Relaxed structures: Fm-3m Cu(110) on P63/mmc MnTe(10-12)

9 cells of Cu(110) on 2 of MnTe(10-12), with [3-3-2] along [1-210]; the film is strained by +1.3% and −2.9% in the plane and +1.3% along its normal. The learned potential PET-MAD placed the film on the substrate, for up to three pairs of terminations. DFT then relaxed up to 6 Å on each side of the interface, with the rest of the substrate held and the rest of the film rigid, and the same atoms of each slab alone.

The interface (Cu90Mn40Te40), relaxed in r2SCAN+rVV10:
170
Lattice="-8.2253 0 0 -4.1127 -9.6915 0 0 0 50.4" pbc="T T F"
Te -10.28 -6.806 7.118
Te -6.167 -6.806 7.118
Mn -8.224 -8.639 7.758
Mn -4.112 -8.639 7.758
Mn -6.171 -4.056 7.923
Mn -2.059 -4.056 7.923
Te -6.168 -1.223 7.881
Te -2.056 -1.223 7.881
Te -8.224 -4.363 9.806
Te -4.112 -4.363 9.806
Mn -10.281 -6.468 10.061
Mn -6.169 -6.468 10.061
Mn -8.223 -1.486 10.087
Mn -4.111 -1.486 10.087
Te -8.223 -8.381 10.624
Te -4.111 -8.381 10.624
Te -6.169 -1.801 12.31
Te -2.056 -1.801 12.31
Mn -10.282 -8.633 12.713
Mn -6.169 -8.633 12.713
Mn -8.225 -3.788 12.713
Mn -4.113 -3.788 12.713
Te -10.282 -5.774 13.115
Te -6.169 -5.774 13.115
Te -8.225 -8.875 14.725
Te -4.113 -8.875 14.725
Mn -8.225 -6.016 15.128
Mn -4.113 -6.016 15.128
Mn -6.169 -1.17 15.128
Mn -2.056 -1.17 15.128
Te -8.225 -3.156 15.53
Te -4.113 -3.156 15.53
Te -10.282 -6.257 17.14
Te -6.169 -6.257 17.14
Mn -8.225 -8.243 17.543
Mn -4.113 -8.243 17.543
Mn -6.169 -3.398 17.543
Mn -2.056 -3.398 17.543
Te -6.169 -0.539 17.945
Te -2.056 -0.539 17.945
Te -8.225 -3.639 19.555
Te -4.113 -3.639 19.555
Mn -10.282 -5.626 19.958
Mn -6.169 -5.626 19.958
Mn -8.225 -0.78 19.958
Mn -4.113 -0.78 19.958
Te -8.225 -7.612 20.36
Te -4.113 -7.612 20.36
Te -6.169 -1.021 21.97
Te -2.056 -1.021 21.97
Mn -10.282 -7.854 22.373
Mn -6.169 -7.854 22.373
Mn -8.225 -3.008 22.373
Mn -4.113 -3.008 22.373
Te -10.282 -4.994 22.775
Te -6.169 -4.994 22.775
Te -8.225 -8.095 24.385
Te -4.113 -8.095 24.385
Mn -8.225 -5.236 24.788
Mn -4.113 -5.236 24.788
Mn -6.169 -0.39 24.788
Mn -2.056 -0.39 24.788
Te -8.236 -2.358 25.227
Te -4.107 -2.38 25.279
Te -10.231 -5.497 26.836
Te -6.216 -5.506 26.83
Mn -4.06 -7.622 27.154
Mn -8.271 -7.601 27.294
Mn -2.018 -2.651 27.31
Mn -6.22 -2.581 27.269
Te -10.308 -9.509 27.792
Te -6.167 -9.499 27.84
Te -8.237 -2.85 29.43
Te -4.226 -2.893 29.46
Mn -6.279 -4.993 29.612
Te -4.018 -6.607 29.761
Mn -2.049 -4.637 29.799
Mn -4.094 -9.405 30.064
Te -8.18 -7.08 30.278
Mn -2.908 -0.66 30.399
Cu -0.849 -1.766 31.749
Cu -7.769 -4.929 31.831
Cu -6.376 -8.281 31.874
Cu -10.075 -6.151 31.927
Cu -5.473 -3.88 31.892
Cu -3.164 -2.895 31.885
Cu -8.724 -9.228 31.956
Cu -6.795 -0.698 31.981
Cu -4.117 -7.278 32.105
Cu -4.572 -9.405 33.128
Cu -9.606 -3.943 33.116
Cu -2.722 -0.739 33.076
Cu -8.208 -7.13 33.219
Cu -5.953 -6.032 33.155
Cu -3.648 -5.02 33.162
Cu -7.302 -2.865 33.161
Cu -4.985 -1.741 33.162
Cu -10.504 -8.275 33.276
Cu -6.368 -8.236 34.412
Cu -7.787 -4.981 34.438
Cu -5.463 -3.906 34.425
Cu -3.192 -2.865 34.429
Cu -0.912 -1.821 34.412
Cu -8.636 -9.323 34.473
Cu -4.127 -7.163 34.497
Cu -10.064 -6.088 34.454
Cu -6.852 -0.745 34.481
Cu -4.564 -9.34 35.712
Cu -8.216 -7.161 35.722
Cu -5.951 -6.064 35.719
Cu -3.66 -5.006 35.736
Cu -9.6 -3.938 35.728
Cu -7.308 -2.869 35.736
Cu -5.011 -1.78 35.729
Cu -2.716 -0.713 35.697
Cu -10.503 -8.261 35.756
Cu -8.665 -9.327 37.002
Cu -6.391 -8.245 36.976
Cu -4.117 -7.167 36.996
Cu -10.053 -6.093 36.99
Cu -7.771 -5.012 36.999
Cu -5.483 -3.936 36.991
Cu -3.193 -2.857 36.988
Cu -0.905 -1.786 36.991
Cu -6.847 -0.707 37.005
Cu -4.566 -9.322 38.268
Cu -10.506 -8.245 38.268
Cu -8.221 -7.168 38.268
Cu -5.936 -6.091 38.268
Cu -3.652 -5.014 38.268
Cu -9.592 -3.938 38.268
Cu -7.307 -2.861 38.268
Cu -5.022 -1.784 38.268
Cu -2.738 -0.707 38.268
Cu -8.678 -9.322 39.52
Cu -6.393 -8.245 39.52
Cu -4.108 -7.168 39.52
Cu -10.049 -6.092 39.52
Cu -7.764 -5.015 39.52
Cu -5.479 -3.938 39.52
Cu -3.194 -2.861 39.52
Cu -0.91 -1.784 39.52
Cu -6.85 -0.707 39.52
Cu -4.562 -9.319 40.774
Cu -10.503 -8.242 40.774
Cu -8.218 -7.165 40.774
Cu -5.933 -6.088 40.774
Cu -3.648 -5.012 40.774
Cu -9.589 -3.935 40.774
Cu -7.304 -2.858 40.774
Cu -5.019 -1.781 40.774
Cu -2.735 -0.704 40.774
Cu -8.677 -9.322 42.073
Cu -6.393 -8.245 42.073
Cu -4.108 -7.168 42.073
Cu -10.048 -6.092 42.073
Cu -7.763 -5.015 42.073
Cu -5.479 -3.938 42.073
Cu -3.194 -2.861 42.073
Cu -0.909 -1.784 42.073
Cu -6.849 -0.707 42.073
Cu -4.566 -9.322 43.235
Cu -10.506 -8.245 43.235
Cu -8.221 -7.169 43.235
Cu -5.936 -6.092 43.235
Cu -3.652 -5.015 43.235
Cu -9.592 -3.938 43.235
Cu -7.307 -2.861 43.235
Cu -5.022 -1.784 43.235
Cu -2.738 -0.708 43.235

The strained slab of Fm-3m Cu(110) alone (Cu90), relaxed in r2SCAN+rVV10:
90
Lattice="-8.2253 0 0 -4.1127 -9.6915 0 0 0 25.6" pbc="T T F"
Cu -8.684 -9.314 7.148
Cu -6.399 -8.237 7.149
Cu -4.114 -7.162 7.148
Cu -10.055 -6.085 7.149
Cu -7.77 -5.007 7.149
Cu -5.486 -3.93 7.149
Cu -3.201 -2.854 7.149
Cu -0.916 -1.779 7.149
Cu -6.857 -0.7 7.148
Cu -4.572 -9.315 8.317
Cu -10.512 -8.239 8.317
Cu -8.227 -7.161 8.318
Cu -5.942 -6.084 8.317
Cu -3.658 -5.008 8.316
Cu -9.598 -3.932 8.318
Cu -7.313 -2.853 8.318
Cu -5.029 -1.776 8.317
Cu -2.744 -0.7 8.316
Cu -8.684 -9.315 9.636
Cu -6.4 -8.238 9.636
Cu -4.115 -7.162 9.636
Cu -10.055 -6.085 9.636
Cu -7.77 -5.008 9.637
Cu -5.485 -3.931 9.636
Cu -3.201 -2.854 9.636
Cu -0.916 -1.777 9.637
Cu -6.857 -0.7 9.636
Cu -4.572 -9.315 10.886
Cu -10.512 -8.238 10.886
Cu -8.227 -7.162 10.887
Cu -5.942 -6.085 10.886
Cu -3.658 -5.008 10.886
Cu -9.598 -3.931 10.886
Cu -7.314 -2.854 10.887
Cu -5.029 -1.777 10.886
Cu -2.744 -0.701 10.886
Cu -8.685 -9.315 12.166
Cu -6.4 -8.239 12.166
Cu -4.115 -7.162 12.165
Cu -10.056 -6.085 12.166
Cu -7.771 -5.008 12.165
Cu -5.486 -3.931 12.165
Cu -3.201 -2.854 12.165
Cu -0.916 -1.778 12.166
Cu -6.857 -0.701 12.165
Cu -4.572 -9.316 13.434
Cu -10.513 -8.239 13.434
Cu -8.228 -7.162 13.434
Cu -5.943 -6.085 13.434
Cu -3.658 -5.008 13.434
Cu -9.599 -3.931 13.434
Cu -7.314 -2.854 13.434
Cu -5.029 -1.778 13.434
Cu -2.744 -0.701 13.434
Cu -8.685 -9.316 14.686
Cu -6.4 -8.239 14.686
Cu -4.115 -7.162 14.686
Cu -10.056 -6.085 14.686
Cu -7.771 -5.008 14.686
Cu -5.486 -3.932 14.686
Cu -3.201 -2.855 14.686
Cu -0.917 -1.778 14.686
Cu -6.857 -0.701 14.686
Cu -4.569 -9.313 15.94
Cu -10.51 -8.236 15.94
Cu -8.225 -7.159 15.94
Cu -5.94 -6.082 15.94
Cu -3.655 -5.005 15.94
Cu -9.596 -3.929 15.94
Cu -7.311 -2.852 15.94
Cu -5.026 -1.775 15.94
Cu -2.742 -0.698 15.94
Cu -8.684 -9.316 17.239
Cu -6.399 -8.239 17.239
Cu -4.115 -7.162 17.239
Cu -10.055 -6.085 17.239
Cu -7.77 -5.008 17.239
Cu -5.486 -3.932 17.239
Cu -3.201 -2.855 17.239
Cu -0.916 -1.778 17.239
Cu -6.856 -0.701 17.239
Cu -4.572 -9.316 18.401
Cu -10.513 -8.239 18.401
Cu -8.228 -7.162 18.401
Cu -5.943 -6.086 18.401
Cu -3.658 -5.009 18.401
Cu -9.599 -3.932 18.401
Cu -7.314 -2.855 18.401
Cu -5.029 -1.778 18.401
Cu -2.745 -0.701 18.401
